Relaxed structures from a DFT study of MeOH adsorbed on bare Rh(111)

They can include metastable forms and reference structures, such as a clean host or a free molecule. Learned potentials proposed many of the starting structures, and made any amorphous part.

A slab (CH4ORh64), relaxed in r2SCAN+rVV10 with the first 32 atoms held:
70
Lattice="10.7142 0 0 -5.3571 9.2788 0 0 0 23" pbc="T T F"
Rh 0 1.546 5
Rh 2.679 1.546 5
Rh 5.357 1.546 5
Rh 8.036 1.546 5
Rh -1.339 3.866 5
Rh 1.339 3.866 5
Rh 4.018 3.866 5
Rh 6.696 3.866 5
Rh -2.679 6.186 5
Rh 0 6.186 5
Rh 2.679 6.186 5
Rh 5.357 6.186 5
Rh -4.018 8.506 5
Rh -1.339 8.506 5
Rh 1.339 8.506 5
Rh 4.018 8.506 5
Rh 1.339 0.773 7.187
Rh 4.018 0.773 7.187
Rh 6.696 0.773 7.187
Rh 9.375 0.773 7.187
Rh 0 3.093 7.187
Rh 2.679 3.093 7.187
Rh 5.357 3.093 7.187
Rh 8.036 3.093 7.187
Rh -1.339 5.413 7.187
Rh 1.339 5.413 7.187
Rh 4.018 5.413 7.187
Rh 6.696 5.413 7.187
Rh -2.679 7.732 7.187
Rh 0 7.732 7.187
Rh 2.679 7.732 7.187
Rh 5.357 7.732 7.187
Rh 2.674 0.002 9.336
Rh 5.353 0.001 9.332
Rh 8.031 0.001 9.335
Rh 10.711 0.002 9.331
Rh 1.336 2.323 9.334
Rh 4.012 2.325 9.336
Rh 6.692 2.322 9.337
Rh 9.37 2.322 9.337
Rh -0.003 4.643 9.335
Rh 5.35 4.644 9.336
Rh 8.031 4.642 9.336
Rh -1.341 6.962 9.334
Rh 6.689 6.962 9.336
Rh 2.674 4.651 9.356
Rh 1.341 6.959 9.353
Rh 4.008 6.96 9.353
Rh -0.008 1.549 11.491
Rh 2.67 1.548 11.491
Rh 5.349 1.55 11.49
Rh 8.028 1.551 11.493
Rh -1.349 3.869 11.491
Rh 1.325 3.857 11.483
Rh 4.018 3.856 11.488
Rh 6.691 3.869 11.492
Rh -2.687 6.191 11.49
Rh -0.026 6.19 11.486
Rh 5.364 6.19 11.488
Rh -4.026 8.51 11.492
Rh -1.349 8.511 11.491
Rh 1.325 8.528 11.487
Rh 4.014 8.523 11.483
Rh 2.668 6.184 11.563
O 2.713 6.282 13.773
H 2.751 7.239 13.914
H 0.663 6.177 14.207
H 1.601 4.668 14.327
C 1.613 5.738 14.528
H 1.783 5.919 15.59

A slab (CH4ORh64), relaxed in r2SCAN+rVV10 with the first 32 atoms held:
70
Lattice="10.7142 0 0 -5.3571 9.2788 0 0 0 23" pbc="T T F"
Rh 0 1.546 5
Rh 2.679 1.546 5
Rh 5.357 1.546 5
Rh 8.036 1.546 5
Rh -1.339 3.866 5
Rh 1.339 3.866 5
Rh 4.018 3.866 5
Rh 6.696 3.866 5
Rh -2.679 6.186 5
Rh 0 6.186 5
Rh 2.679 6.186 5
Rh 5.357 6.186 5
Rh -4.018 8.506 5
Rh -1.339 8.506 5
Rh 1.339 8.506 5
Rh 4.018 8.506 5
Rh 1.339 0.773 7.187
Rh 4.018 0.773 7.187
Rh 6.696 0.773 7.187
Rh 9.375 0.773 7.187
Rh 0 3.093 7.187
Rh 2.679 3.093 7.187
Rh 5.357 3.093 7.187
Rh 8.036 3.093 7.187
Rh -1.339 5.413 7.187
Rh 1.339 5.413 7.187
Rh 4.018 5.413 7.187
Rh 6.696 5.413 7.187
Rh -2.679 7.732 7.187
Rh 0 7.732 7.187
Rh 2.679 7.732 7.187
Rh 5.357 7.732 7.187
Rh 2.676 0 9.335
Rh 5.352 0 9.336
Rh 8.03 0.001 9.335
Rh 10.71 0.003 9.337
Rh 1.333 2.324 9.334
Rh 4.013 2.322 9.336
Rh 6.691 2.323 9.337
Rh 9.371 2.322 9.332
Rh -2.681 4.643 9.335
Rh 2.672 4.643 9.334
Rh 5.352 4.642 9.337
Rh 4.011 6.962 9.335
Rh 6.692 6.963 9.331
Rh -0.006 4.65 9.354
Rh -1.341 6.959 9.352
Rh 1.326 6.958 9.356
Rh -0.009 1.55 11.492
Rh 2.67 1.55 11.49
Rh 5.35 1.552 11.491
Rh 8.029 1.551 11.492
Rh -1.356 3.86 11.484
Rh 1.34 3.855 11.486
Rh 4.013 3.869 11.491
Rh 6.689 3.87 11.493
Rh -2.704 6.186 11.485
Rh 2.69 6.191 11.485
Rh 5.351 6.191 11.49
Rh -4.027 8.51 11.491
Rh -1.353 8.523 11.488
Rh 1.338 8.521 11.486
Rh 4.012 8.511 11.491
Rh 0.001 6.188 11.563
O -0.121 6.206 13.771
H -0.977 5.774 13.909
H 0.973 4.473 14.221
H 1.826 6.032 14.34
C 0.887 5.517 14.538
H 0.637 5.581 15.598

A slab (CH4ORh64), relaxed in r2SCAN+rVV10 with the first 32 atoms held:
70
Lattice="10.7142 0 0 -5.3571 9.2788 0 0 0 23" pbc="T T F"
Rh 0 1.546 5
Rh 2.679 1.546 5
Rh 5.357 1.546 5
Rh 8.036 1.546 5
Rh -1.339 3.866 5
Rh 1.339 3.866 5
Rh 4.018 3.866 5
Rh 6.696 3.866 5
Rh -2.679 6.186 5
Rh 0 6.186 5
Rh 2.679 6.186 5
Rh 5.357 6.186 5
Rh -4.018 8.506 5
Rh -1.339 8.506 5
Rh 1.339 8.506 5
Rh 4.018 8.506 5
Rh 1.339 0.773 7.187
Rh 4.018 0.773 7.187
Rh 6.696 0.773 7.187
Rh 9.375 0.773 7.187
Rh 0 3.093 7.187
Rh 2.679 3.093 7.187
Rh 5.357 3.093 7.187
Rh 8.036 3.093 7.187
Rh -1.339 5.413 7.187
Rh 1.339 5.413 7.187
Rh 4.018 5.413 7.187
Rh 6.696 5.413 7.187
Rh -2.679 7.732 7.187
Rh 0 7.732 7.187
Rh 2.679 7.732 7.187
Rh 5.357 7.732 7.187
Rh 8.029 0.003 9.335
Rh 10.71 0.004 9.331
Rh 1.337 2.32 9.335
Rh 4.013 2.32 9.336
Rh 6.691 2.321 9.335
Rh 9.371 2.322 9.336
Rh -0.006 4.643 9.334
Rh 2.674 4.642 9.336
Rh 5.352 4.642 9.337
Rh 8.032 4.642 9.332
Rh -4.021 6.963 9.335
Rh 1.333 6.963 9.335
Rh 4.013 6.961 9.337
Rh 2.677 0 9.352
Rh -1.345 6.97 9.354
Rh -0.013 9.277 9.356
Rh -0.009 1.551 11.491
Rh 2.665 1.564 11.488
Rh 5.356 1.562 11.486
Rh 8.03 1.552 11.491
Rh -1.348 3.869 11.492
Rh 1.331 3.869 11.489
Rh 4.011 3.872 11.491
Rh 6.69 3.871 11.492
Rh -2.696 6.179 11.484
Rh 0.001 6.174 11.486
Rh 2.674 6.188 11.491
Rh 5.35 6.189 11.493
Rh -4.043 8.506 11.486
Rh 1.351 8.511 11.485
Rh 4.012 8.51 11.49
Rh -1.338 8.507 11.563
O -1.457 8.526 13.772
H -2.33 8.131 13.908
H -0.437 6.744 14.209
H 0.48 8.266 14.344
C -0.48 7.789 14.534
H -0.73 7.854 15.595

A slab (CH4ORh64), relaxed in rev-vdW-DF2 with the first 32 atoms held:
70
Lattice="10.7806 0 0 -5.3903 9.3363 0 0 0 23.1426" pbc="T T F"
Rh 0 1.556 5.031
Rh 2.696 1.556 5.031
Rh 5.39 1.556 5.031
Rh 8.086 1.556 5.031
Rh -1.347 3.89 5.031
Rh 1.347 3.89 5.031
Rh 4.043 3.89 5.031
Rh 6.737 3.89 5.031
Rh -2.696 6.224 5.031
Rh 0 6.224 5.031
Rh 2.696 6.224 5.031
Rh 5.39 6.224 5.031
Rh -4.043 8.559 5.031
Rh -1.347 8.559 5.031
Rh 1.347 8.559 5.031
Rh 4.043 8.559 5.031
Rh 1.347 0.778 7.232
Rh 4.043 0.778 7.232
Rh 6.737 0.778 7.232
Rh 9.433 0.778 7.232
Rh 0 3.112 7.232
Rh 2.696 3.112 7.232
Rh 5.39 3.112 7.232
Rh 8.086 3.112 7.232
Rh -1.347 5.447 7.232
Rh 1.347 5.447 7.232
Rh 4.043 5.447 7.232
Rh 6.738 5.447 7.232
Rh -2.696 7.78 7.232
Rh 0 7.78 7.232
Rh 2.696 7.78 7.232
Rh 5.39 7.78 7.232
Rh 2.689 0.002 9.393
Rh 5.385 0.003 9.396
Rh 8.08 0.002 9.393
Rh 10.775 0.001 9.395
Rh 1.341 2.338 9.397
Rh 4.038 2.339 9.395
Rh 6.731 2.339 9.396
Rh 9.428 2.337 9.397
Rh -0.006 4.671 9.397
Rh 2.691 4.672 9.395
Rh 5.385 4.681 9.416
Rh 8.078 4.672 9.395
Rh -1.354 7.006 9.395
Rh 1.342 7.006 9.392
Rh 4.041 7.003 9.412
Rh 6.725 7.001 9.413
Rh -0.008 1.561 11.565
Rh 2.687 1.559 11.563
Rh 5.382 1.559 11.563
Rh 8.078 1.558 11.562
Rh -1.353 3.893 11.564
Rh 1.339 3.894 11.564
Rh 4.028 3.885 11.557
Rh 6.74 3.881 11.56
Rh -2.685 6.226 11.556
Rh -0.006 6.23 11.562
Rh 2.669 6.228 11.558
Rh 5.39 6.224 11.632
Rh -4.046 8.574 11.554
Rh -1.355 8.563 11.563
Rh 1.338 8.564 11.564
Rh 4.027 8.578 11.56
O 5.23 6.229 13.864
H 4.382 6.709 13.97
H -4.39 7.924 14.356
H -3.604 6.317 14.493
C 6.249 6.875 14.666
H 5.962 6.818 15.726

A slab (CH4ORh64), relaxed in vdW-DF2 with the first 32 atoms held:
70
Lattice="11.1738 0 0 -5.5869 9.6768 0 0 0 23.9867" pbc="T T F"
Rh 0 1.612 5.214
Rh 2.794 1.612 5.214
Rh 5.587 1.612 5.214
Rh 8.381 1.612 5.214
Rh -1.396 4.032 5.214
Rh 1.396 4.032 5.214
Rh 4.19 4.032 5.214
Rh 6.983 4.032 5.214
Rh -2.794 6.451 5.214
Rh 0 6.451 5.214
Rh 2.794 6.451 5.214
Rh 5.587 6.451 5.214
Rh -4.19 8.871 5.214
Rh -1.396 8.871 5.214
Rh 1.396 8.871 5.214
Rh 4.19 8.871 5.214
Rh 1.396 0.806 7.495
Rh 4.19 0.806 7.495
Rh 6.983 0.806 7.495
Rh 9.777 0.806 7.495
Rh 0 3.226 7.495
Rh 2.794 3.226 7.495
Rh 5.587 3.226 7.495
Rh 8.381 3.226 7.495
Rh -1.396 5.645 7.495
Rh 1.396 5.645 7.495
Rh 4.19 5.645 7.495
Rh 6.983 5.645 7.495
Rh -2.794 8.064 7.495
Rh 0 8.064 7.495
Rh 2.794 8.064 7.495
Rh 5.587 8.064 7.495
Rh 2.788 0.002 9.731
Rh 5.582 0.003 9.735
Rh 8.375 0.001 9.731
Rh 11.168 0.001 9.733
Rh 1.391 2.423 9.736
Rh 4.186 2.424 9.733
Rh 6.977 2.424 9.734
Rh 9.772 2.422 9.735
Rh -0.006 4.841 9.735
Rh 2.791 4.843 9.734
Rh 8.373 4.842 9.733
Rh -1.404 7.262 9.732
Rh 1.393 7.262 9.73
Rh 5.582 4.852 9.758
Rh 4.19 7.258 9.754
Rh 6.969 7.256 9.755
Rh -0.008 1.619 11.985
Rh 2.785 1.616 11.984
Rh 5.579 1.615 11.983
Rh 8.373 1.615 11.983
Rh -1.401 4.035 11.984
Rh 1.388 4.036 11.984
Rh 4.175 4.024 11.976
Rh 6.987 4.02 11.978
Rh -2.78 6.453 11.975
Rh -0.006 6.457 11.982
Rh 2.764 6.455 11.977
Rh -4.191 8.89 11.972
Rh -1.404 8.876 11.983
Rh 1.387 8.876 11.983
Rh 4.173 8.893 11.979
Rh 5.586 6.452 12.062
O 5.435 6.423 14.418
H 4.595 6.889 14.581
H -4.547 8.072 15.014
H 7.389 6.461 15.055
C 6.481 7.02 15.266
H 6.199 6.906 16.313

A slab (CH4ORh64), relaxed in RPBE with the first 32 atoms held:
70
Lattice="10.8985 0 0 -5.4492 9.4384 0 0 0 23.3956" pbc="T T F"
Rh 0 1.573 5.086
Rh 2.725 1.573 5.086
Rh 5.449 1.573 5.086
Rh 8.174 1.573 5.086
Rh -1.362 3.933 5.086
Rh 1.362 3.933 5.086
Rh 4.087 3.933 5.086
Rh 6.811 3.933 5.086
Rh -2.725 6.292 5.086
Rh 0 6.292 5.086
Rh 2.725 6.292 5.086
Rh 5.449 6.292 5.086
Rh -4.087 8.652 5.086
Rh -1.362 8.652 5.086
Rh 1.362 8.652 5.086
Rh 4.087 8.652 5.086
Rh 1.362 0.786 7.311
Rh 4.087 0.786 7.311
Rh 6.811 0.786 7.311
Rh 9.536 0.786 7.311
Rh 0 3.146 7.311
Rh 2.725 3.146 7.311
Rh 5.449 3.146 7.311
Rh 8.174 3.146 7.311
Rh -1.362 5.506 7.311
Rh 1.362 5.506 7.311
Rh 4.087 5.506 7.311
Rh 6.811 5.506 7.311
Rh -2.725 7.865 7.311
Rh 0 7.865 7.311
Rh 2.725 7.865 7.311
Rh 5.449 7.865 7.311
Rh 2.718 0.002 9.493
Rh 5.444 0.003 9.495
Rh 8.168 0.003 9.492
Rh 10.892 0.002 9.494
Rh 1.355 2.363 9.496
Rh 4.082 2.365 9.495
Rh 6.805 2.364 9.495
Rh 9.53 2.363 9.496
Rh -0.006 4.722 9.496
Rh 2.72 4.723 9.494
Rh 5.443 4.731 9.515
Rh 8.166 4.723 9.494
Rh -1.37 7.083 9.494
Rh 1.357 7.083 9.492
Rh 4.085 7.08 9.512
Rh 6.797 7.078 9.515
Rh -0.008 1.579 11.686
Rh 2.716 1.577 11.685
Rh 5.441 1.576 11.684
Rh 8.165 1.576 11.684
Rh -1.368 3.936 11.686
Rh 1.352 3.937 11.685
Rh 4.072 3.928 11.678
Rh 6.813 3.924 11.68
Rh -2.717 6.296 11.678
Rh -0.008 6.298 11.683
Rh 2.699 6.296 11.678
Rh -4.091 8.668 11.676
Rh -1.37 8.658 11.684
Rh 1.353 8.658 11.685
Rh 4.072 8.672 11.681
Rh 5.448 6.294 11.764
O 5.208 6.278 14.186
H 4.499 6.942 14.244
H -4.229 7.643 14.892
H 7.049 5.896 15.011
C 6.259 6.648 15.119
H 5.866 6.625 16.146
